Relaxed structures: Fm-3m CaF2(111) on I4/mmm BaO2(001)

6 cells of CaF2(111) on 5 of BaO2(001), with [10-1] along [100]; the film is strained by −1.2% and −5.0% in the plane and +3.4% along its normal. The learned potential PET-MAD placed the film on the substrate, for up to three pairs of terminations. DFT then relaxed up to 6 Å on each side of the interface, with the rest of the substrate held and the rest of the film rigid, and the same atoms of each slab alone.

The interface (30 Ba, 36 Ca, 72 F and 60 O atoms), relaxed in r2SCAN+rVV10:
198
Lattice="3.7904 0 0 0 18.9518 0 0 0 51.84" pbc="T T F"
O 3.787 3.781 6.581
O 3.787 7.572 6.581
O 3.787 11.362 6.581
O 3.787 15.152 6.581
O 3.787 18.943 6.581
Ba 1.89 1.881 7.34
Ba 1.89 5.672 7.34
Ba 1.89 9.462 7.34
Ba 1.89 13.252 7.34
Ba 1.89 17.043 7.34
O 3.784 3.783 8.075
O 3.784 7.573 8.075
O 3.784 11.364 8.075
O 3.784 15.154 8.075
O 3.784 18.944 8.075
O 1.892 1.896 9.978
O 1.892 5.687 9.978
O 1.892 9.477 9.978
O 1.892 13.268 9.978
O 1.892 17.058 9.978
Ba 3.787 3.784 10.72
Ba 3.787 7.574 10.72
Ba 3.787 11.365 10.72
Ba 3.787 15.155 10.72
Ba 3.787 18.945 10.72
O 1.895 1.895 11.457
O 1.895 5.686 11.457
O 1.895 9.476 11.457
O 1.895 13.266 11.457
O 1.895 17.057 11.457
O 0 0 13.374
O 0 3.79 13.374
O 0 7.581 13.374
O 0 11.371 13.374
O 0 15.161 13.374
Ba 1.895 1.895 14.119
Ba 1.895 5.686 14.119
Ba 1.895 9.476 14.119
Ba 1.895 13.266 14.119
Ba 1.895 17.057 14.119
O 0 0 14.864
O 0 3.79 14.864
O 0 7.581 14.864
O 0 11.371 14.864
O 0 15.161 14.864
O 1.895 1.895 16.78
O 1.895 5.686 16.78
O 1.895 9.476 16.78
O 1.895 13.266 16.78
O 1.895 17.057 16.78
Ba 0 0 17.525
Ba 0 3.79 17.525
Ba 0 7.581 17.525
Ba 0 11.371 17.525
Ba 0 15.161 17.525
O 1.895 1.895 18.27
O 1.895 5.686 18.27
O 1.895 9.476 18.27
O 1.895 13.266 18.27
O 1.895 17.057 18.27
O 0 0 20.186
O 0 3.79 20.186
O 0 7.581 20.186
O 0 11.371 20.186
O 0 15.161 20.186
Ba 1.894 1.892 20.933
Ba 1.895 5.683 20.933
Ba 1.896 9.476 20.936
Ba 1.895 13.267 20.934
Ba 1.893 17.056 20.932
O 3.786 0.001 21.667
O 0.003 3.777 21.667
O 3.788 7.575 21.667
O 0 11.384 21.668
O 0.001 15.17 21.666
O 1.902 1.858 23.619
O 1.925 5.652 23.579
O 1.836 9.489 23.57
O 1.962 13.311 23.6
O 1.841 17.074 23.604
Ba 3.738 3.772 24.328
Ba 0.033 7.566 24.315
Ba 0.01 11.388 24.329
Ba 3.751 15.183 24.329
Ba 0.034 18.948 24.323
O 1.894 1.895 25.107
O 1.885 5.684 25.066
O 1.916 9.475 25.054
O 1.884 13.274 25.085
O 1.887 17.06 25.09
F 0.72 0.061 27.115
F 2.803 3.362 27.234
F 2.835 15.72 27.184
F 0.726 12.515 27.298
F 0.752 6.466 27.362
F 2.769 9.502 27.478
Ca 2.663 1.154 27.965
Ca 0.878 16.867 27.983
Ca 2.673 13.646 28.067
Ca 0.865 4.325 28.164
Ca 2.678 7.419 28.268
Ca 0.846 10.513 28.276
F 2.724 17.944 28.81
F 0.81 2.149 28.866
F 0.829 14.735 28.886
F 2.73 5.3 29.04
F 0.809 8.416 29.115
F 2.707 11.599 29.058
F 2.708 1.13 30.418
F 0.825 16.931 30.401
F 0.828 4.265 30.522
F 2.718 13.782 30.49
F 2.708 7.427 30.612
F 0.818 10.602 30.599
Ca 0.816 2.139 31.312
Ca 0.821 14.82 31.303
Ca 2.718 17.962 31.27
Ca 2.719 5.299 31.395
Ca 0.814 8.477 31.427
Ca 2.715 11.669 31.39
F 0.821 0.028 32.145
F 2.714 3.163 32.18
F 0.82 6.331 32.219
F 2.711 9.533 32.225
F 0.82 12.718 32.196
F 2.716 15.867 32.153
F 0.819 2.202 33.748
F 2.714 5.361 33.748
F 0.819 8.519 33.748
F 2.714 11.678 33.748
F 0.819 14.836 33.748
F 2.714 17.995 33.748
Ca 0.819 0.079 34.586
Ca 2.714 3.238 34.586
Ca 0.819 6.396 34.586
Ca 2.714 9.555 34.586
Ca 0.819 12.713 34.586
Ca 2.714 15.872 34.586
F 2.714 1.115 35.422
F 0.819 4.273 35.422
F 2.714 7.432 35.422
F 0.819 10.591 35.422
F 2.714 13.749 35.422
F 0.819 16.908 35.422
F 0.819 0.096 36.988
F 2.714 3.255 36.988
F 0.819 6.413 36.988
F 2.714 9.572 36.988
F 0.819 12.731 36.988
F 2.714 15.889 36.988
Ca 2.714 1.132 37.826
Ca 0.819 4.29 37.826
Ca 2.714 7.449 37.826
Ca 0.819 10.608 37.826
Ca 2.714 13.766 37.826
Ca 0.819 16.925 37.826
F 0.819 2.168 38.662
F 2.714 5.326 38.662
F 0.819 8.485 38.662
F 2.714 11.643 38.662
F 0.819 14.802 38.662
F 2.714 17.961 38.662
F 2.714 1.173 40.227
F 0.819 4.332 40.227
F 2.714 7.49 40.227
F 0.819 10.649 40.227
F 2.714 13.808 40.227
F 0.819 16.966 40.227
Ca 0.814 2.21 41.072
Ca 2.71 5.368 41.072
Ca 0.814 8.527 41.072
Ca 2.71 11.685 41.072
Ca 0.814 14.844 41.072
Ca 2.71 18.003 41.072
F 0.82 0.086 41.906
F 2.715 3.245 41.906
F 0.82 6.403 41.906
F 2.715 9.562 41.906
F 0.82 12.721 41.906
F 2.715 15.879 41.906
F 0.822 2.246 43.45
F 2.718 5.404 43.45
F 0.822 8.563 43.45
F 2.718 11.721 43.45
F 0.822 14.88 43.45
F 2.718 18.039 43.45
Ca 0.821 0.122 44.298
Ca 2.716 3.28 44.298
Ca 0.821 6.439 44.298
Ca 2.716 9.598 44.298
Ca 0.821 12.756 44.298
Ca 2.716 15.915 44.298
F 2.719 1.171 45.169
F 0.824 4.33 45.169
F 2.719 7.488 45.169
F 0.824 10.647 45.169
F 2.719 13.806 45.169
F 0.824 16.964 45.169

The strained slab of Fm-3m CaF2(111) alone (36 Ca and 72 F atoms), relaxed in r2SCAN+rVV10:
108
Lattice="3.7904 0 0 0 18.9518 0 0 0 32" pbc="T T F"
F 0.817 0.04 7.063
F 2.712 3.198 7.062
F 0.817 6.357 7.062
F 2.712 9.515 7.062
F 0.817 12.674 7.062
F 2.712 15.833 7.062
Ca 2.712 1.086 7.922
Ca 0.817 4.245 7.921
Ca 2.711 7.403 7.921
Ca 0.817 10.562 7.922
Ca 2.712 13.72 7.922
Ca 0.817 16.879 7.922
F 0.817 2.123 8.762
F 2.712 5.281 8.762
F 0.816 8.44 8.762
F 2.712 11.598 8.762
F 0.817 14.757 8.762
F 2.712 17.916 8.762
F 2.711 1.122 10.305
F 0.816 4.28 10.305
F 2.711 7.439 10.305
F 0.816 10.598 10.305
F 2.711 13.756 10.305
F 0.816 16.915 10.305
Ca 0.816 2.16 11.144
Ca 2.711 5.318 11.144
Ca 0.816 8.477 11.144
Ca 2.711 11.636 11.144
Ca 0.816 14.794 11.144
Ca 2.711 17.953 11.144
F 0.816 0.039 11.98
F 2.711 3.198 11.98
F 0.815 6.356 11.98
F 2.711 9.515 11.98
F 0.816 12.674 11.98
F 2.711 15.832 11.98
F 0.814 2.198 13.539
F 2.71 5.357 13.539
F 0.814 8.515 13.539
F 2.71 11.674 13.539
F 0.814 14.833 13.539
F 2.71 17.991 13.539
Ca 0.814 0.075 14.377
Ca 2.71 3.234 14.377
Ca 0.814 6.392 14.377
Ca 2.71 9.551 14.377
Ca 0.814 12.71 14.377
Ca 2.71 15.868 14.377
F 2.709 1.111 15.213
F 0.814 4.269 15.213
F 2.709 7.428 15.213
F 0.814 10.587 15.213
F 2.709 13.745 15.213
F 0.814 16.904 15.213
F 0.814 0.092 16.779
F 2.71 3.251 16.779
F 0.814 6.41 16.779
F 2.71 9.568 16.779
F 0.814 12.727 16.779
F 2.71 15.886 16.779
Ca 2.71 1.128 17.617
Ca 0.814 4.287 17.617
Ca 2.71 7.445 17.617
Ca 0.814 10.604 17.617
Ca 2.71 13.762 17.617
Ca 0.814 16.921 17.617
F 0.814 2.164 18.453
F 2.709 5.322 18.453
F 0.814 8.481 18.453
F 2.709 11.64 18.453
F 0.814 14.798 18.453
F 2.709 17.957 18.453
F 2.709 1.169 20.018
F 0.814 4.328 20.018
F 2.709 7.487 20.018
F 0.814 10.645 20.018
F 2.709 13.804 20.018
F 0.814 16.962 20.018
Ca 0.809 2.206 20.863
Ca 2.705 5.364 20.863
Ca 0.809 8.523 20.863
Ca 2.705 11.682 20.863
Ca 0.809 14.84 20.863
Ca 2.705 17.999 20.863
F 0.815 0.082 21.697
F 2.71 3.241 21.697
F 0.815 6.399 21.697
F 2.71 9.558 21.697
F 0.815 12.717 21.697
F 2.71 15.875 21.697
F 0.818 2.242 23.24
F 2.713 5.4 23.24
F 0.818 8.559 23.24
F 2.713 11.717 23.24
F 0.818 14.876 23.24
F 2.713 18.035 23.24
Ca 0.816 0.118 24.089
Ca 2.711 3.276 24.089
Ca 0.816 6.435 24.089
Ca 2.711 9.594 24.089
Ca 0.816 12.752 24.089
Ca 2.711 15.911 24.089
F 2.714 1.167 24.959
F 0.819 4.326 24.959
F 2.714 7.485 24.959
F 0.819 10.643 24.959
F 2.714 13.802 24.959
F 0.819 16.96 24.959
